Relaxed structures from a DFT study of gaseous NbH2; name: niobium dihydride

They can include metastable forms and fragments. An ion may have rearranged or come apart. Learned potentials proposed many of the starting structures.

The neutral form of NbH2 (2 H and 1 Nb atoms, quartet), relaxed in ωB97X-D3(BJ):
3
pbc="F F F"
Nb -0.381 0.347 -0.326
H -0.67 -1.408 -0.167
H 1.051 1.062 0.494

The cation of NbH2 (2 H and 1 Nb atoms, charge +1, quintet), relaxed in ωB97X-D3(BJ):
3
pbc="F F F"
Nb -0.844 0.752 -0.712
H 0.208 -0.694 0.274
H 0.636 -0.058 0.439

The anion of NbH2 (2 H and 1 Nb atoms, charge -1, quintet), relaxed in ωB97X-D3(BJ):
3
pbc="F F F"
Nb -0.372 0.353 -0.341
H -0.736 -1.491 -0.187
H 1.108 1.139 0.528
